Relaxed surfaces of HfC2Ta2B2 (P-6m2)

Miller indices refer to the conventional cell with roughly a = 3.1 Å, c = 17.3 Å. A slab's termination, or an adsorbate's site, needn't be the most stable one. Unless it was free, the lattice is the bulk crystal's, which may come from another functional.

A (0001) slab with B2 beyond the crystal's formula (B6C4Hf2Ta4), relaxed in PBEsol:
16
Lattice="3.1269 0 0 -1.5635 2.708 0 0 0 32.2207" pbc="T T F"
B 0 0 7.536
B 1.563 0.903 7.565
Ta 0 1.805 9.164
C 0 0 10.449
Ta 1.563 0.903 11.724
C 0 1.805 12.977
Hf 0 0 14.364
B 1.563 0.903 16.11
B 0 1.805 16.11
Hf 0 0 17.857
C 0 1.805 19.243
Ta 1.563 0.903 20.496
C 0 0 21.772
Ta 0 1.805 23.056
B 0 0 24.684
B 1.563 0.903 24.656

A (0001) slab with B2Ta2 beyond the crystal's formula (B6C4Hf2Ta6), relaxed in PBEsol:
18
Lattice="3.1269 0 0 -1.5635 2.708 0 0 0 35.4947" pbc="T T F"
Ta 0 1.805 7.634
B 0 0 9.109
B 1.563 0.903 9.117
Ta 0 1.805 10.763
C 0 0 12.081
Ta 1.563 0.903 13.403
C 0 1.805 14.617
Hf 0 0 16
B 1.563 0.903 17.747
B 0 1.805 17.747
Hf 0 0 19.495
C 0 1.805 20.878
Ta 1.563 0.903 22.092
C 0 0 23.414
Ta 0 1.805 24.732
B 0 0 26.386
B 1.563 0.903 26.378
Ta 0 1.805 27.86

A (0001) slab with C2HfTa2 beyond the crystal's formula (B6C8Hf4Ta8), relaxed in PBEsol:
26
Lattice="3.1269 0 0 -1.5635 2.708 0 0 0 46.1675" pbc="T T F"
Ta 0 1.805 7.642
C 0 0 8.766
Ta 1.563 0.903 10.099
C 0 1.805 11.355
Hf 0 0 12.717
B 1.563 0.903 14.462
B 0 1.805 14.476
Hf 0 0 16.22
C 0 1.805 17.601
Ta 1.563 0.903 18.813
C 0 0 20.14
Ta 0 1.805 21.445
B 0 0 23.084
B 1.563 0.903 23.084
Ta 0 1.805 24.723
C 0 0 26.027
Ta 1.563 0.903 27.354
C 0 1.805 28.566
Hf 0 0 29.948
B 1.563 0.903 31.705
B 0 1.805 31.691
Hf 0 0 33.451
C 0 1.805 34.813
Ta 1.563 0.903 36.069
C 0 0 37.401
Ta 0 1.805 38.526

A (0001) slab with B2Hf2 beyond the crystal's formula (B6C4Hf4Ta4), relaxed in PBEsol:
18
Lattice="3.1269 0 0 -1.5635 2.708 0 0 0 35.7129" pbc="T T F"
Hf 0 0 7.574
B 1.563 0.903 9.244
B 0 1.805 9.213
Hf 0 0 10.997
C 0 1.805 12.376
Ta 1.563 0.903 13.579
C 0 0 14.913
Ta 0 1.805 16.22
B 0 0 17.856
B 1.563 0.903 17.856
Ta 0 1.805 19.493
C 0 0 20.8
Ta 1.563 0.903 22.134
C 0 1.805 23.337
Hf 0 0 24.716
B 1.563 0.903 26.468
B 0 1.805 26.5
Hf 0 0 28.139
